Relaxed surfaces of Al4B6O15 (R3)

Miller indices refer to the conventional cell with roughly a = 11.4 Å, c = 6.5 Å. A slab's termination, or an adsorbate's site, needn't be the most stable one. Unless it was free, the lattice is the bulk crystal's, which may come from another functional.

A (02-21) slab (12 Al, 18 B and 45 O atoms), relaxed in r2SCAN with the first 25 atoms held:
75
Lattice="7.8922 0 0 -0.399 7.8821 0 0 0 25.2011" pbc="T T F"
B 1.734 7.405 10.895
O 6.153 1.893 11.281
O 7.164 7.863 11.26
O 3.86 3.394 11.493
O 1.354 6.229 11.495
O 2.818 0.499 11.613
Al 7.334 5.985 11.579
B 7.308 1.27 11.688
Al 5.718 3.681 11.662
O 7.502 4.106 11.802
O 5.526 5.586 11.902
B 0.539 3.326 12.401
O 0.356 1.948 12.458
B 2.678 0.675 12.986
O 1.601 3.946 13.005
B 4.845 5.933 13.043
O 3.545 5.496 13.21
Al 3.384 3.559 13.265
Al 1.661 5.81 13.302
O -0.224 6.029 13.387
O 5.309 3.491 13.521
O 3.194 1.765 13.637
O 1.687 7.597 13.734
O 5.475 6.65 14.057
B 6.841 6.579 14.306
O 4.081 4.107 7.224
O 2.291 5.693 7.341
B 5.456 3.782 7.405
O 5.521 2.43 7.507
O 0.053 7.518 7.495
O 3.773 0.309 7.641
B 3.533 5.363 7.598
O 6.447 4.673 7.665
Al 3.67 2.144 7.802
Al 1.689 7.271 7.82
O 1.935 2.239 7.872
O 4.422 6.166 8.289
B 4.447 7.53 8.276
O 5.877 0.271 8.91
B 1.265 2.3 9.048
B 6.533 4.879 9.042
Al 7.338 7.72 9.118
O -0.026 1.792 9.209
Al 6.017 2.055 9.396
O 4.092 2.186 9.52
O 1.459 7.618 9.578
O 7.109 5.932 9.671
O 5.978 3.867 9.786
O 1.903 2.851 10.18
B 3.256 2.782 10.434
B 5.666 3.303 14.878
O 3.204 3.727 15.205
O 1.823 5.657 15.21
O 7.419 7.224 15.346
Al 3.35 1.862 15.464
O 6.403 4.222 15.535
O 5.193 2.146 15.557
B 2.968 5.031 15.637
Al 1.411 7.437 15.604
O 3.608 0.038 15.825
O 1.692 1.503 16.097
O 3.909 5.706 16.388
B 4.131 7.077 16.385
B 6.475 4.339 16.998
O 5.218 7.653 16.979
Al 7.007 7.141 17.117
Al 5.886 1.665 17.255
B 1.109 1.014 17.374
O 0.956 7.444 17.368
O 7.558 1.062 17.518
O 6.865 5.503 17.512
O 6.161 3.292 17.748
O 4.305 1.594 18.291
B 3.081 1.643 18.499
O 1.815 1.69 18.555

A (3-1-21) slab (16 Al, 24 B and 60 O atoms), relaxed in r2SCAN with the first 52 atoms held:
100
Lattice="6.9491 0 0 -0.4532 10.866 0 0 0 29.0178" pbc="T T F"
O 3.107 0.139 11.228
B 4.438 8.412 11.175
B 0.656 4.365 11.426
O 3.105 8.282 11.368
O 5.76 1.229 11.454
O 5.013 9.618 11.479
O 2.492 2.409 11.728
O 6.646 3.434 11.81
Al 2.267 6.708 11.82
Al 1.76 9.472 11.987
O 1.287 5.177 12.331
Al 4.554 0.107 12.426
O 0.362 10.659 12.528
O 1.155 7.911 12.84
B 3.085 2.465 12.985
O 3.201 6.327 13.444
O 2.948 9.784 13.356
B 0.142 0.524 13.489
O 3.746 1.388 13.469
O 3.097 3.612 13.735
O 5.833 0.127 13.871
O 0.708 1.688 14.001
Al 1.922 4.996 14.052
B 1.208 7.696 14.196
B 4.295 6.457 14.279
B -0.044 2.782 14.417
O 5.121 5.376 14.47
O 5.572 2.652 14.61
O 0.531 3.988 14.721
O 0.825 6.465 14.696
B 2.67 9.602 14.668
O 4.507 7.646 14.97
Al 4.734 1.079 15.062
O 1.711 8.671 15.052
Al 4.228 3.843 15.23
O 3.301 10.414 15.573
Al 6.569 5.344 15.668
O 2.829 5.03 15.77
O 3.622 2.282 16.082
B 5.1 7.702 16.228
O 5.415 4.155 16.598
O 5.668 0.698 16.687
B 2.156 5.761 16.731
O 5.761 6.625 16.711
O 5.111 8.849 16.977
O 0.898 5.364 17.113
O 2.722 6.925 17.244
Al 3.936 10.232 17.294
B 3.676 2.066 17.438
B 6.762 0.827 17.521
B 1.97 8.019 17.659
O 0.186 10.613 17.713
O 6.521 5.374 7.741
O 1.786 6.164 7.837
B 0.423 6.425 7.917
O 0.032 7.686 8.467
Al 6.407 4.255 9.069
Al 2.073 5.681 9.435
O 5.937 2.671 9.575
B 0.523 7.996 9.721
O 1.041 4.379 10.049
O 5.527 5.174 10.181
O 1.131 1.067 10.288
O 1.196 6.957 10.342
O 0.525 9.206 10.397
B 4.725 6.113 10.526
O 3.361 5.824 10.597
O 5.211 7.361 10.83
B 6.136 2.453 10.897
Al 6.48 10.7 10.907
B 2.241 1.211 11.038
O 3.315 0.826 17.909
B 5.105 3.972 17.907
O 0.65 7.851 17.916
O 2.528 9.232 17.923
O 0.041 2.021 18.179
Al 6.618 6.326 18.246
O 4.154 3.049 18.289
Al 6.269 9.104 18.564
O 5.685 4.821 18.828
Al 1.648 10.633 18.883
O 4.851 10.227 19.005
B 0.688 2.226 19.424
O 5.834 7.477 19.459
O 1.502 1.219 19.891
O 0.515 9.532 19.882
B 4.667 0.063 20.027
O 0.582 3.363 20.1
O 2.921 10.541 20.305
O 5.241 1.136 20.63
Al 6.166 4.313 20.561
B 6.296 7.206 20.778
O 6.543 5.923 21.088
B 0.316 9.383 21.26
Al 2.307 0.643 21.424
B 4.532 2.128 21.41
O 5.018 3.378 21.404
O 6.575 8.247 21.633
O 3.405 1.769 22.073
O 0.803 10.307 22.107

A (10-10) slab (16 Al, 24 B and 60 O atoms), relaxed in r2SCAN with the first 49 atoms held:
100
Lattice="6.4801 0 0 0 11.4399 0 0 0 28.6263" pbc="T T F"
O 0.95 4.621 11.156
B 6.125 4.244 11.334
O 5.267 6.804 11.326
O 3.373 8.285 11.292
B 1.805 11.015 11.344
B 3.894 7.019 11.406
B 6.054 0.576 11.461
O 3.031 5.946 11.527
O 3.373 3.311 11.562
O 0.947 0.614 11.687
O 3.111 10.981 11.759
O 5.191 1.217 12.33
Al 2.237 4.529 12.536
O 5.702 4.011 12.598
O 5.191 9.997 12.721
Al 4.397 2.799 13.053
Al 4.022 0 13.293
O 1.382 3.112 13.47
O 0.947 9.742 13.565
O 3.111 1.558 13.663
O 1.213 5.564 13.724
B 6.054 9.565 13.711
O 3.542 4.316 13.813
B 1.805 1.901 13.9
Al 0.077 4.112 14.292
O 3.111 10.341 14.458
O 0.947 1.084 14.628
O 5.533 2.565 14.595
B 3.965 5.295 14.646
B 1.805 9.964 14.636
B 6.054 1.299 14.709
O 5.191 0.226 14.829
B 1.734 6.296 14.763
O 5.533 9.031 14.864
O 3.107 6.334 14.989
O 5.271 5.261 15.061
O 0.871 6.937 15.633
Al 4.397 10.249 15.838
O 1.382 9.731 15.901
O 0.871 4.277 16.023
Al 0.077 8.519 16.355
Al 6.182 5.72 16.596
O 3.542 8.832 16.772
O 3.107 4.022 16.867
B 1.734 3.845 17.013
O 5.271 7.278 16.965
O 3.373 11.284 17.027
O 5.702 10.036 17.115
B 3.965 7.621 17.202
O 3.392 8.759 7.191
O 5.342 10.093 7.829
B 2.37 8.164 7.889
B 4.134 9.565 8.066
O 1.256 8.889 8.307
O 2.631 7.072 8.751
Al 0.011 10.009 9.142
O 3.548 9.702 9.332
O 3.066 4.407 9.447
Al 2.01 5.703 9.985
Al 2.172 8.56 9.975
O 5.716 8.784 10.223
O 5.281 4.026 10.27
B 3.884 3.891 10.387
O 5.569 11.271 10.392
O 0.964 7.229 10.497
O 1.353 10.086 10.461
B 6.154 7.594 10.68
Al 4.418 9.878 10.969
Al 2.254 9.815 17.701
O 5.255 4.627 17.789
B 3.933 4.294 17.934
O 3.098 6.767 17.898
O 1.191 8.247 17.883
B 3.923 0.547 18.041
B 1.736 7.013 17.997
B 6.132 11.011 17.968
O 0.861 5.921 18.143
O 1.241 3.342 18.217
O 5.278 0.621 18.29
O 0.908 10.974 18.463
O 3.075 1.279 18.853
Al 0.104 4.51 19.066
O 3.481 4.11 19.21
O 2.962 9.969 19.301
Al 2.322 2.677 19.616
Al 2.161 11.366 19.902
O 5.805 3.197 20.148
O 1.016 1.568 20.286
O 5.672 5.56 20.55
B 6.201 1.914 20.551
O 1.382 4.689 20.615
Al 4.37 4.167 20.789
O 3.438 2.642 21.156
B 0.362 5.574 21.182
O 5.334 1.159 21.277
B 3.938 1.31 21.316
O 3.089 0.303 21.384
B 2.172 5.398 21.658
O 3.428 5.219 21.884
O 1.104 6.174 22.161
